Relaxed structures from a DFT study of CH3N(C)CH2 adsorbed on Ir(111)

They can include metastable forms and reference structures, such as a clean host or a free molecule. Learned potentials proposed many of the starting structures, and made any amorphous part.

A slab (C3H5Ir96N), relaxed in rev-vdW-DF2 with the first 64 atoms held:
105
Lattice="10.9144 0 0 -5.4572 9.4522 0 0 0 30" pbc="T T F"
Ir 1.364 0.788 6
Ir 4.093 0.788 6
Ir 6.822 0.788 6
Ir 9.55 0.788 6
Ir 0 3.151 6
Ir 2.729 3.151 6
Ir 5.457 3.151 6
Ir 8.186 3.151 6
Ir -1.364 5.514 6
Ir 1.364 5.514 6
Ir 4.093 5.514 6
Ir 6.822 5.514 6
Ir -2.729 7.877 6
Ir 0 7.877 6
Ir 2.729 7.877 6
Ir 5.457 7.877 6
Ir 0 0 8.228
Ir 2.729 0 8.228
Ir 5.457 0 8.228
Ir 8.186 0 8.228
Ir -1.364 2.363 8.228
Ir 1.364 2.363 8.228
Ir 4.093 2.363 8.228
Ir 6.822 2.363 8.228
Ir -2.729 4.726 8.228
Ir 0 4.726 8.228
Ir 2.729 4.726 8.228
Ir 5.457 4.726 8.228
Ir -4.093 7.089 8.228
Ir -1.364 7.089 8.228
Ir 1.364 7.089 8.228
Ir 4.093 7.089 8.228
Ir 0 1.575 10.456
Ir 2.729 1.575 10.456
Ir 5.457 1.575 10.456
Ir 8.186 1.575 10.456
Ir -1.364 3.938 10.456
Ir 1.364 3.938 10.456
Ir 4.093 3.938 10.456
Ir 6.822 3.938 10.456
Ir -2.729 6.301 10.456
Ir 0 6.301 10.456
Ir 2.729 6.301 10.456
Ir 5.457 6.301 10.456
Ir -4.093 8.665 10.456
Ir -1.364 8.665 10.456
Ir 1.364 8.665 10.456
Ir 4.093 8.665 10.456
Ir 1.364 0.788 12.684
Ir 4.093 0.788 12.684
Ir 6.822 0.788 12.684
Ir 9.55 0.788 12.684
Ir 0 3.151 12.684
Ir 2.729 3.151 12.684
Ir 5.457 3.151 12.684
Ir 8.186 3.151 12.684
Ir -1.364 5.514 12.684
Ir 1.364 5.514 12.684
Ir 4.093 5.514 12.684
Ir 6.822 5.514 12.684
Ir -2.729 7.877 12.684
Ir 0 7.877 12.684
Ir 2.729 7.877 12.684
Ir 5.457 7.877 12.684
Ir 0.003 -0.001 14.894
Ir 2.739 0.004 14.898
Ir 5.472 0.014 14.915
Ir -1.365 2.372 14.914
Ir 1.365 2.362 14.907
Ir 4.115 2.36 14.914
Ir 6.831 2.356 14.878
Ir -2.719 4.721 14.91
Ir -0.016 4.711 14.914
Ir 2.723 4.715 14.9
Ir 5.474 4.716 14.925
Ir -4.088 7.088 14.894
Ir -1.36 7.09 14.9
Ir 1.358 7.084 14.898
Ir 4.09 7.083 14.897
Ir 2.726 9.445 14.882
Ir 8.297 1.484 17.11
Ir 0.042 1.552 17.085
Ir 2.749 1.568 17.091
Ir 1.354 3.93 17.088
Ir 4.051 3.957 17.08
Ir 6.796 4.022 17.105
Ir -2.716 6.341 17.073
Ir -0.003 6.29 17.081
Ir 2.731 6.29 17.08
Ir 5.453 6.323 17.079
Ir 1.372 8.604 17.078
Ir 4.108 8.639 17.084
Ir -4.077 8.663 17.079
Ir -1.347 8.676 17.085
Ir 5.448 1.562 17.226
Ir -1.37 3.928 17.25
C 6.981 2.304 18.309
N 7.312 3.392 19.143
C -2.137 3.713 19.222
H -1.62 2.898 19.75
H -2.051 4.658 19.775
H 5.422 3.503 20.05
C 6.462 3.761 20.286
H 6.547 4.842 20.454
H 6.799 3.211 21.179

A slab (C3H5Ir96N), relaxed in rev-vdW-DF2 with the first 64 atoms held:
105
Lattice="10.9144 0 0 -5.4572 9.4522 0 0 0 30" pbc="T T F"
Ir 1.364 0.788 6
Ir 4.093 0.788 6
Ir 6.822 0.788 6
Ir 9.55 0.788 6
Ir 0 3.151 6
Ir 2.729 3.151 6
Ir 5.457 3.151 6
Ir 8.186 3.151 6
Ir -1.364 5.514 6
Ir 1.364 5.514 6
Ir 4.093 5.514 6
Ir 6.822 5.514 6
Ir -2.729 7.877 6
Ir 0 7.877 6
Ir 2.729 7.877 6
Ir 5.457 7.877 6
Ir 0 0 8.228
Ir 2.729 0 8.228
Ir 5.457 0 8.228
Ir 8.186 0 8.228
Ir -1.364 2.363 8.228
Ir 1.364 2.363 8.228
Ir 4.093 2.363 8.228
Ir 6.822 2.363 8.228
Ir -2.729 4.726 8.228
Ir 0 4.726 8.228
Ir 2.729 4.726 8.228
Ir 5.457 4.726 8.228
Ir -4.093 7.089 8.228
Ir -1.364 7.089 8.228
Ir 1.364 7.089 8.228
Ir 4.093 7.089 8.228
Ir 0 1.575 10.456
Ir 2.729 1.575 10.456
Ir 5.457 1.575 10.456
Ir 8.186 1.575 10.456
Ir -1.364 3.938 10.456
Ir 1.364 3.938 10.456
Ir 4.093 3.938 10.456
Ir 6.822 3.938 10.456
Ir -2.729 6.301 10.456
Ir 0 6.301 10.456
Ir 2.729 6.301 10.456
Ir 5.457 6.301 10.456
Ir -4.093 8.665 10.456
Ir -1.364 8.665 10.456
Ir 1.364 8.665 10.456
Ir 4.093 8.665 10.456
Ir 1.364 0.788 12.684
Ir 4.093 0.788 12.684
Ir 6.822 0.788 12.684
Ir 9.55 0.788 12.684
Ir 0 3.151 12.684
Ir 2.729 3.151 12.684
Ir 5.457 3.151 12.684
Ir 8.186 3.151 12.684
Ir -1.364 5.514 12.684
Ir 1.364 5.514 12.684
Ir 4.093 5.514 12.684
Ir 6.822 5.514 12.684
Ir -2.729 7.877 12.684
Ir 0 7.877 12.684
Ir 2.729 7.877 12.684
Ir 5.457 7.877 12.684
Ir -1.36 2.362 14.906
Ir 1.369 2.355 14.894
Ir 4.092 2.36 14.901
Ir 6.823 2.364 14.895
Ir -2.729 4.733 14.896
Ir 0.004 4.725 14.894
Ir 2.736 4.726 14.895
Ir 5.475 4.728 14.899
Ir -4.089 7.095 14.904
Ir -1.375 7.089 14.899
Ir 1.366 7.087 14.902
Ir 4.112 7.094 14.904
Ir -5.443 9.44 14.922
Ir -2.735 9.436 14.924
Ir -0.003 9.449 14.894
Ir 2.735 9.45 14.895
Ir 0.003 1.599 17.078
Ir 2.748 1.593 17.076
Ir 5.466 1.567 17.08
Ir 8.194 1.567 17.082
Ir -1.35 3.938 17.085
Ir 1.38 3.937 17.078
Ir 4.104 3.938 17.085
Ir 6.836 3.886 17.075
Ir 0.016 6.294 17.085
Ir 2.737 6.292 17.083
Ir 5.41 6.258 17.146
Ir -1.309 8.672 17.078
Ir 1.373 8.663 17.082
Ir 4.054 8.678 17.079
Ir -2.655 6.251 17.16
Ir -4.086 8.741 17.276
C 6.822 6.996 18.375
C -4.138 8.883 19.419
N -4.086 7.443 19.651
H -5.08 9.326 19.777
H -3.258 9.413 19.809
H 6.448 5.676 20.677
C 6.272 6.753 20.797
H 5.184 6.931 20.874
H 6.765 7.105 21.713

A slab (C3H5Ir96N), relaxed in rev-vdW-DF2 with the first 64 atoms held:
105
Lattice="10.9144 0 0 -5.4572 9.4522 0 0 0 30" pbc="T T F"
Ir 1.364 0.788 6
Ir 4.093 0.788 6
Ir 6.822 0.788 6
Ir 9.55 0.788 6
Ir 0 3.151 6
Ir 2.729 3.151 6
Ir 5.457 3.151 6
Ir 8.186 3.151 6
Ir -1.364 5.514 6
Ir 1.364 5.514 6
Ir 4.093 5.514 6
Ir 6.822 5.514 6
Ir -2.729 7.877 6
Ir 0 7.877 6
Ir 2.729 7.877 6
Ir 5.457 7.877 6
Ir 0 0 8.228
Ir 2.729 0 8.228
Ir 5.457 0 8.228
Ir 8.186 0 8.228
Ir -1.364 2.363 8.228
Ir 1.364 2.363 8.228
Ir 4.093 2.363 8.228
Ir 6.822 2.363 8.228
Ir -2.729 4.726 8.228
Ir 0 4.726 8.228
Ir 2.729 4.726 8.228
Ir 5.457 4.726 8.228
Ir -4.093 7.089 8.228
Ir -1.364 7.089 8.228
Ir 1.364 7.089 8.228
Ir 4.093 7.089 8.228
Ir 0 1.575 10.456
Ir 2.729 1.575 10.456
Ir 5.457 1.575 10.456
Ir 8.186 1.575 10.456
Ir -1.364 3.938 10.456
Ir 1.364 3.938 10.456
Ir 4.093 3.938 10.456
Ir 6.822 3.938 10.456
Ir -2.729 6.301 10.456
Ir 0 6.301 10.456
Ir 2.729 6.301 10.456
Ir 5.457 6.301 10.456
Ir -4.093 8.665 10.456
Ir -1.364 8.665 10.456
Ir 1.364 8.665 10.456
Ir 4.093 8.665 10.456
Ir 1.364 0.788 12.684
Ir 4.093 0.788 12.684
Ir 6.822 0.788 12.684
Ir 9.55 0.788 12.684
Ir 0 3.151 12.684
Ir 2.729 3.151 12.684
Ir 5.457 3.151 12.684
Ir 8.186 3.151 12.684
Ir -1.364 5.514 12.684
Ir 1.364 5.514 12.684
Ir 4.093 5.514 12.684
Ir 6.822 5.514 12.684
Ir -2.729 7.877 12.684
Ir 0 7.877 12.684
Ir 2.729 7.877 12.684
Ir 5.457 7.877 12.684
Ir 5.463 0.003 14.904
Ir 8.177 0.004 14.899
Ir 1.367 2.363 14.897
Ir 4.107 2.371 14.896
Ir 6.832 2.385 14.922
Ir 9.546 2.356 14.877
Ir -2.713 4.715 14.896
Ir 0.004 4.725 14.899
Ir 2.736 4.73 14.91
Ir 5.485 4.722 14.916
Ir -4.079 7.079 14.915
Ir -1.359 7.08 14.91
Ir 1.345 7.076 14.916
Ir 4.088 7.085 14.899
Ir -2.722 9.449 14.896
Ir 5.453 9.449 14.893
Ir 0.003 1.566 17.075
Ir 2.746 1.573 17.078
Ir 5.474 1.588 17.085
Ir 8.202 1.571 17.074
Ir -1.283 3.856 17.127
Ir 1.439 3.906 17.083
Ir 4.117 3.94 17.09
Ir 2.711 6.307 17.087
Ir 5.422 6.328 17.068
Ir -2.818 6.379 17.127
Ir -4.104 8.694 17.075
Ir -1.354 8.718 17.087
Ir 1.36 8.658 17.084
Ir 4.086 8.671 17.077
Ir 6.842 3.957 17.25
Ir 0.029 6.316 17.251
C -1.369 5.375 18.356
N -2.503 5.643 19.143
C 7.41 4.521 19.22
H 7.868 3.669 19.747
H 6.546 4.91 19.774
H -1.692 7.353 20.047
C -2.43 6.576 20.279
H -3.418 7.031 20.424
H -2.131 6.021 21.182

A slab (C3H5Ir96N), relaxed in rev-vdW-DF2 with the first 64 atoms held:
105
Lattice="10.9144 0 0 -5.4572 9.4522 0 0 0 30" pbc="T T F"
Ir 1.364 0.788 6
Ir 4.093 0.788 6
Ir 6.822 0.788 6
Ir 9.55 0.788 6
Ir 0 3.151 6
Ir 2.729 3.151 6
Ir 5.457 3.151 6
Ir 8.186 3.151 6
Ir -1.364 5.514 6
Ir 1.364 5.514 6
Ir 4.093 5.514 6
Ir 6.822 5.514 6
Ir -2.729 7.877 6
Ir 0 7.877 6
Ir 2.729 7.877 6
Ir 5.457 7.877 6
Ir 0 0 8.228
Ir 2.729 0 8.228
Ir 5.457 0 8.228
Ir 8.186 0 8.228
Ir -1.364 2.363 8.228
Ir 1.364 2.363 8.228
Ir 4.093 2.363 8.228
Ir 6.822 2.363 8.228
Ir -2.729 4.726 8.228
Ir 0 4.726 8.228
Ir 2.729 4.726 8.228
Ir 5.457 4.726 8.228
Ir -4.093 7.089 8.228
Ir -1.364 7.089 8.228
Ir 1.364 7.089 8.228
Ir 4.093 7.089 8.228
Ir 0 1.575 10.456
Ir 2.729 1.575 10.456
Ir 5.457 1.575 10.456
Ir 8.186 1.575 10.456
Ir -1.364 3.938 10.456
Ir 1.364 3.938 10.456
Ir 4.093 3.938 10.456
Ir 6.822 3.938 10.456
Ir -2.729 6.301 10.456
Ir 0 6.301 10.456
Ir 2.729 6.301 10.456
Ir 5.457 6.301 10.456
Ir -4.093 8.665 10.456
Ir -1.364 8.665 10.456
Ir 1.364 8.665 10.456
Ir 4.093 8.665 10.456
Ir 1.364 0.788 12.684
Ir 4.093 0.788 12.684
Ir 6.822 0.788 12.684
Ir 9.55 0.788 12.684
Ir 0 3.151 12.684
Ir 2.729 3.151 12.684
Ir 5.457 3.151 12.684
Ir 8.186 3.151 12.684
Ir -1.364 5.514 12.684
Ir 1.364 5.514 12.684
Ir 4.093 5.514 12.684
Ir 6.822 5.514 12.684
Ir -2.729 7.877 12.684
Ir 0 7.877 12.684
Ir 2.729 7.877 12.684
Ir 5.457 7.877 12.684
Ir 2.73 0.001 14.895
Ir -1.357 2.363 14.895
Ir 1.383 2.365 14.899
Ir 4.093 2.37 14.895
Ir 6.826 2.362 14.894
Ir -2.727 4.724 14.902
Ir 0.019 4.731 14.904
Ir 2.733 4.732 14.904
Ir 5.446 4.726 14.899
Ir -1.358 7.087 14.895
Ir 1.378 7.077 14.922
Ir 4.086 7.073 14.924
Ir 6.819 7.086 14.894
Ir 2.734 9.444 14.894
Ir 5.457 9.45 14.901
Ir 0.004 9.451 14.906
Ir 2.744 1.523 17.075
Ir 0.012 1.575 17.085
Ir 5.472 1.575 17.085
Ir 8.201 1.574 17.078
Ir -1.356 3.929 17.083
Ir 1.317 3.895 17.146
Ir 6.837 3.931 17.085
Ir -2.72 6.299 17.082
Ir -0.038 6.315 17.079
Ir 5.513 6.309 17.078
Ir -4.084 8.656 17.081
Ir -1.356 8.656 17.082
Ir 1.368 8.688 17.078
Ir 4.112 8.682 17.076
Ir 4.167 3.888 17.159
Ir 2.736 6.378 17.276
C 2.729 4.632 18.375
C 2.686 6.519 19.419
N 2.737 5.079 19.652
H 1.745 6.963 19.778
H 3.567 7.048 19.808
H 2.349 3.313 20.677
C 2.173 4.39 20.794
H 1.085 4.569 20.866
H 2.661 4.742 21.713

A slab (C3H5Ir96N), relaxed in rev-vdW-DF2 with the first 64 atoms held:
105
Lattice="10.9144 0 0 -5.4572 9.4522 0 0 0 30" pbc="T T F"
Ir 1.364 0.788 6
Ir 4.093 0.788 6
Ir 6.822 0.788 6
Ir 9.55 0.788 6
Ir 0 3.151 6
Ir 2.729 3.151 6
Ir 5.457 3.151 6
Ir 8.186 3.151 6
Ir -1.364 5.514 6
Ir 1.364 5.514 6
Ir 4.093 5.514 6
Ir 6.822 5.514 6
Ir -2.729 7.877 6
Ir 0 7.877 6
Ir 2.729 7.877 6
Ir 5.457 7.877 6
Ir 0 0 8.228
Ir 2.729 0 8.228
Ir 5.457 0 8.228
Ir 8.186 0 8.228
Ir -1.364 2.363 8.228
Ir 1.364 2.363 8.228
Ir 4.093 2.363 8.228
Ir 6.822 2.363 8.228
Ir -2.729 4.726 8.228
Ir 0 4.726 8.228
Ir 2.729 4.726 8.228
Ir 5.457 4.726 8.228
Ir -4.093 7.089 8.228
Ir -1.364 7.089 8.228
Ir 1.364 7.089 8.228
Ir 4.093 7.089 8.228
Ir 0 1.575 10.456
Ir 2.729 1.575 10.456
Ir 5.457 1.575 10.456
Ir 8.186 1.575 10.456
Ir -1.364 3.938 10.456
Ir 1.364 3.938 10.456
Ir 4.093 3.938 10.456
Ir 6.822 3.938 10.456
Ir -2.729 6.301 10.456
Ir 0 6.301 10.456
Ir 2.729 6.301 10.456
Ir 5.457 6.301 10.456
Ir -4.093 8.665 10.456
Ir -1.364 8.665 10.456
Ir 1.364 8.665 10.456
Ir 4.093 8.665 10.456
Ir 1.364 0.788 12.684
Ir 4.093 0.788 12.684
Ir 6.822 0.788 12.684
Ir 9.55 0.788 12.684
Ir 0 3.151 12.684
Ir 2.729 3.151 12.684
Ir 5.457 3.151 12.684
Ir 8.186 3.151 12.684
Ir -1.364 5.514 12.684
Ir 1.364 5.514 12.684
Ir 4.093 5.514 12.684
Ir 6.822 5.514 12.684
Ir -2.729 7.877 12.684
Ir 0 7.877 12.684
Ir 2.729 7.877 12.684
Ir 5.457 7.877 12.684
Ir 0.015 0.01 14.921
Ir 2.725 0.002 14.907
Ir 5.457 0.003 14.899
Ir 8.2 0.005 14.898
Ir 1.362 2.345 14.924
Ir -1.356 2.36 14.911
Ir 4.094 2.361 14.884
Ir 6.824 2.366 14.903
Ir 0.002 4.714 14.898
Ir 2.729 4.715 14.9
Ir 5.457 4.727 14.9
Ir 8.185 4.723 14.903
Ir -4.091 7.087 14.883
Ir -1.366 7.089 14.899
Ir 1.366 7.088 14.893
Ir 4.103 7.096 14.901
Ir 5.449 1.577 17.078
Ir 8.169 1.574 17.076
Ir 4.092 3.926 17.077
Ir 6.817 3.941 17.082
Ir -1.372 3.958 17.077
Ir 1.371 3.98 17.079
Ir -2.733 6.305 17.079
Ir 0.012 6.293 17.078
Ir 2.743 6.294 17.083
Ir 5.468 6.31 17.076
Ir -1.305 8.633 17.087
Ir 4.062 8.641 17.08
Ir 1.38 8.661 17.077
Ir 2.784 1.574 17.171
Ir -4.05 8.61 17.168
Ir -0.066 1.627 17.325
C 1.409 0.719 18.429
C -0.22 1.678 19.458
N 1.026 0.962 19.701
H 9.818 1.119 19.821
H -0.205 2.71 19.837
H -3.132 9.164 20.735
C 1.316 0.128 20.85
H -4.865 8.748 20.925
H 1.271 0.734 21.766
